Relaxed surfaces of CaZn3O4 (Cm)

Miller indices refer to the conventional cell with roughly a = 12.3 Å, b = 3.4 Å, c = 5.9 Å, beta = 118.0°. A slab's termination, or an adsorbate's site, needn't be the most stable one. Unless it was free, the lattice is the bulk crystal's, which may come from another functional.

A (010) slab (7 Ca, 28 O and 21 Zn atoms), relaxed in r2SCAN:
56
Lattice="5.7844 0 0 0.1198 10.6945 0 0 0 25.1438" pbc="T T F"
Ca 0.151 0.162 7.174
O 4.028 6.216 7.294
O 3.859 0.652 7.624
O 5.711 3.33 7.73
Zn 5.511 5.203 7.763
O 0.105 8.829 7.781
Zn 4.25 7.972 7.911
Zn 4.052 2.443 8.069
O 1.099 0.775 9.024
Ca 2.826 5.441 8.967
O 0.741 6.013 9.217
Zn 2.987 10.648 9.154
Zn 0.994 2.696 9.287
O 2.877 3.257 9.337
Zn 1.012 7.998 9.257
O 2.94 8.612 9.255
Ca 5.884 10.689 10.746
O 3.891 6.064 10.782
O 3.633 0.584 10.9
O 5.701 3.256 10.92
Zn 5.684 5.32 10.89
Zn 3.914 8.015 10.945
O 5.834 8.484 10.936
Zn 3.782 2.558 10.977
O 0.968 0.69 12.572
Zn 0.906 2.643 12.572
O 2.828 3.147 12.572
Ca 2.869 5.357 12.572
O 0.737 5.914 12.572
Zn 0.946 7.907 12.572
O 2.881 8.582 12.572
Zn 2.894 10.653 12.572
O 3.633 0.584 14.244
Zn 3.782 2.558 14.167
O 5.701 3.256 14.224
Zn 3.914 8.015 14.199
O 5.834 8.484 14.208
Zn 5.684 5.32 14.254
O 3.891 6.064 14.362
Ca 5.884 10.689 14.397
O 2.877 3.257 15.807
Zn 0.994 2.696 15.856
O 0.741 6.013 15.927
Zn 1.012 7.998 15.887
O 2.94 8.612 15.889
Zn 2.987 10.648 15.99
O 1.099 0.775 16.119
Ca 2.826 5.441 16.177
Zn 4.052 2.443 17.074
Zn 4.25 7.972 17.233
O 5.711 3.33 17.414
Zn 5.511 5.203 17.38
O 0.105 8.829 17.363
O 3.859 0.652 17.52
O 4.028 6.216 17.85
Ca 0.151 0.162 17.969

A (31-3) slab (7 Ca, 28 O and 21 Zn atoms), relaxed in r2SCAN with the first 24 atoms held:
56
Lattice="7.8891 0 0 0.6834 7.9034 0 0 0 25.2999" pbc="T T F"
Zn 4.708 0.755 10.947
O 3.412 2.252 10.858
O 3.029 5.485 10.943
O 6.497 1.627 11.006
Zn 4.405 3.961 10.96
Zn 1.204 4.571 10.98
Ca 0.772 7.891 11.025
O 7.738 5.961 11.094
O 5.577 4.227 12.532
Zn 6.874 2.729 12.622
Zn 6.57 5.935 12.634
O 5.194 7.459 12.617
Ca 2.254 1.962 12.699
O 0.774 3.601 12.68
Zn 3.369 6.545 12.654
O 1.33 0.032 12.768
O 7.742 6.201 14.206
Zn 0.163 0.006 14.308
Zn 4.851 0.616 14.328
O 6.676 1.529 14.291
Zn 1.15 4.703 14.296
O 3.496 2.006 14.442
Ca 4.419 3.936 14.373
O 2.939 5.576 14.354
Ca 4.473 3.851 7.324
O 3.349 2.06 7.581
O 7.889 6.152 7.616
O 6.574 1.453 7.794
O 3.113 5.431 7.778
Zn 7.806 0.013 7.857
Zn 4.762 0.945 8.042
Zn 1.349 4.913 8.041
O 1.321 0.268 9.166
Zn 2.273 2.022 9.176
Zn 6.918 2.641 9.346
O 0.86 3.487 9.316
O 5.468 3.941 9.279
Ca 6.494 5.844 9.296
Zn 3.295 6.651 9.263
O 5.061 7.529 9.381
O 0.948 3.473 15.915
Zn 3.331 6.702 15.925
O 1.286 0.232 15.952
Zn 2.268 1.922 15.97
Zn 7.036 2.531 16.031
O 5.109 7.52 15.978
O 5.681 3.968 16.214
Ca 6.678 5.963 16.248
Zn 4.841 1.038 17.247
Zn 1.413 4.787 17.285
Zn 4.188 3.842 17.401
O 6.658 1.3 17.488
O 3.196 5.437 17.454
O 3.349 2.145 17.617
O 8.091 6.03 17.892
Ca 0.437 0.047 18.003

A (11-1) slab (4 Ca, 16 O and 12 Zn atoms), relaxed in r2SCAN with the first 16 atoms held:
32
Lattice="6.2819 0 0 -2.7674 5.7005 0 0 0 24.8327" pbc="T T F"
O 3.267 4.118 10.425
Zn 3.261 0.021 10.496
Zn -1.386 2.987 10.477
O 1.56 0.96 10.561
O 4.648 1.181 11.446
Zn 0.094 0.072 11.455
Ca 1.813 2.87 11.493
O -0.046 4.064 11.482
O -2.108 5.557 13.34
Zn 4.168 1.46 13.41
Zn -0.48 4.426 13.391
O 2.466 2.399 13.476
Zn 1 1.511 14.37
O -0.728 2.62 14.36
Ca 2.719 4.309 14.408
O 0.86 5.503 14.397
O -2.094 5.138 7.449
O 2.45 2.58 7.672
Zn -0.511 4.358 7.943
Zn 3.92 1.549 8.017
Ca 0.906 1.323 8.429
Zn 2.785 4.291 8.425
O -0.862 2.588 8.626
O 1.034 5.381 8.552
Zn 3.249 0.17 16.312
O 1.529 1.225 16.293
Zn 4.921 2.708 16.332
O 3.2 3.725 16.53
Zn 1.45 3.063 16.861
O 4.807 0.957 17.095
O -0.107 4.093 17.115
Ca -2.431 5.544 17.515

A (10-1) slab (4 Ca, 16 O and 12 Zn atoms), relaxed in r2SCAN with the first 16 atoms held:
32
Lattice="3.3746 0 0 0 10.6951 0 0 0 24.8338" pbc="T T F"
O 1.687 2.012 10.402
Zn 1.687 10.654 10.422
Ca 1.687 5.311 10.497
O 1.687 7.52 10.474
O 0 10.061 11.268
Zn 0 2.567 11.409
Zn 0 8.081 11.371
O 0 4.507 11.54
Zn 0 5.274 13.314
O 0 7.327 13.294
O 0 2.14 13.366
Ca 0 10.626 13.389
O 1.687 4.681 14.161
Zn 1.687 2.701 14.263
Zn 1.687 7.882 14.301
O 1.687 9.822 14.432
Ca 0 10.673 7.486
O 0 2.086 7.684
O 0 7.388 7.73
Zn 0 5.499 7.776
O 1.687 4.708 8.264
Zn 1.687 2.649 8.424
Zn 1.687 7.996 8.545
O 1.687 9.966 8.566
O 1.687 1.86 16.076
O 1.687 7.441 16.278
Zn 1.687 10.581 16.295
Ca 1.687 5.176 16.441
Zn 0 8.296 16.722
Zn 0 2.484 16.811
O 0 10.112 17.098
O 0 4.234 17.312
